Relaxed crystal structures

Na2Tl2SI2 (I4/mmm), relaxed in r2SCAN+rVV10:
{"group": "I4/mmm", "cell": {"a": 5.2, "c": 18.035}, "sites": [["Na", "4c", 0, 0.5, 0], ["Tl", "4e", 0, 0, 0.1577], ["S", "2a", 0, 0, 0], ["I", "4e", 0, 0, 0.3736]]}

Tl2HgS2 (C2/m), relaxed in r2SCAN+rVV10:
{"group": "C2/m", "cell": {"a": 7.188, "b": 4.219, "c": 10.035, "beta": 113.16}, "sites": [["Hg", "2a", 0, 0, 0], ["S", "4i", 0.3341, 0, 0.1822], ["Tl", "4i", 0.7731, 0, 0.3539]]}

Tl3BiS3 (R3m), relaxed in r2SCAN+rVV10:
{"group": "R3m", "cell": {"a": 9.453, "c": 7.572}, "sites": [["Tl", "9b", 0.7947, 0.2053, 0.745], ["Bi", "3a", 0, 0, 0.9805], ["S", "9b", 0.1347, 0.8653, 0.8079]]}

Tl2Hg3S4 (C2), relaxed in optB88-vdW:
{"group": "C2", "cell": {"a": 11.535, "b": 7.101, "c": 7.587, "beta": 128.27}, "sites": [["Hg", "2a", 0, 0, 0], ["Hg", "4c", 0.1656, 0.4975, 0.1791], ["S", "4c", 0.164, 0.7806, 0.3518], ["S", "4c", 0.1872, 0.2259, 0.0167], ["Tl", "2b", 0, 0.1438, 0.5], ["Tl", "2b", 0, 0.5905, 0.5]]}

Tl2Hg3S4 (P1), relaxed in r2SCAN+rVV10:
{"group": "P1", "cell": {"a": 6.509, "b": 6.824, "c": 7.518, "alpha": 120.04, "beta": 122.36, "gamma": 62.82}, "sites": [["Hg", "1a", 0, 0, 0], ["Hg", "1a", 0.6642, 0.6455, 0.1826], ["Hg", "1a", 0.3119, 0.335, 0.8207], ["S", "1a", 0.3847, 0.9401, 0.3582], ["S", "1a", 0.0548, 0.6335, 0.6602], ["S", "1a", 0.942, 0.3984, 0.0024], ["S", "1a", 0.5696, 0.0352, 0.9792], ["Tl", "1a", 0.8299, 0.1173, 0.4844], ["Tl", "1a", 0.4688, 0.621, 0.572]]}

TlAgHg3S4 (C2), relaxed in r2SCAN+rVV10:
{"group": "C2", "cell": {"a": 10.832, "b": 6.967, "c": 7.272, "beta": 126.1}, "sites": [["Hg", "2a", 0, 0, 0], ["Hg", "4c", 0.1716, 0.4951, 0.1844], ["S", "4c", 0.1523, 0.7768, 0.3526], ["S", "4c", 0.1951, 0.2192, 0.0179], ["Tl", "2b", 0, 0.3413, 0.5], ["Ag", "2b", 0, 0.7526, 0.5]]}

Tl3PbSBr3 (R3m), relaxed in optB88-vdW:
{"group": "R3m", "cell": {"a": 11.438, "c": 6.838}, "sites": [["Pb", "3a", 0, 0, 0.045], ["S", "3a", 0, 0, 0.4264], ["Tl", "9b", 0.1911, 0.8089, 0.2174], ["Br", "9b", 0.1785, 0.8215, 0.7188]]}

TlHgS2 (I222), relaxed in optB88-vdW:
{"group": "I222", "cell": {"a": 8.32, "b": 6.851, "c": 7.891}, "sites": [["Tl", "2a", 0, 0, 0], ["Tl", "2b", 0.5, 0, 0], ["Hg", "4f", 0.6921, 0, 0.5], ["S", "8k", 0.1789, 0.2259, 0.1856]]}

TlHgSeS (C2), relaxed in r2SCAN+rVV10:
{"group": "C2", "cell": {"a": 11.52, "b": 6.901, "c": 7.908, "beta": 133.77}, "sites": [["Tl", "2a", 0, 0, 0], ["Tl", "2b", 0, 0.5078, 0.5], ["Hg", "4c", 0.1885, 0.5059, 0.2033], ["Se", "4c", 0.1822, 0.2331, 0.9941], ["S", "4c", 0.1714, 0.7812, 0.3632]]}

Tl2Hg2Se3S (P1), relaxed in r2SCAN+rVV10:
{"group": "P1", "cell": {"a": 6.757, "b": 6.762, "c": 8.004, "alpha": 126.66, "beta": 126.23, "gamma": 62.06}, "sites": [["Tl", "1a", 0, 0, 0], ["Tl", "1a", 0.4938, 0.4996, 0.4906], ["Hg", "1a", 0.6711, 0.6902, 0.1833], ["Hg", "1a", 0.3087, 0.3003, 0.7919], ["Se", "1a", 0.9445, 0.4083, 0.9845], ["Se", "1a", 0.5882, 0.0415, 0.0025], ["Se", "1a", 0.0437, 0.5968, 0.6206], ["S", "1a", 0.3913, 0.9499, 0.3541]]}
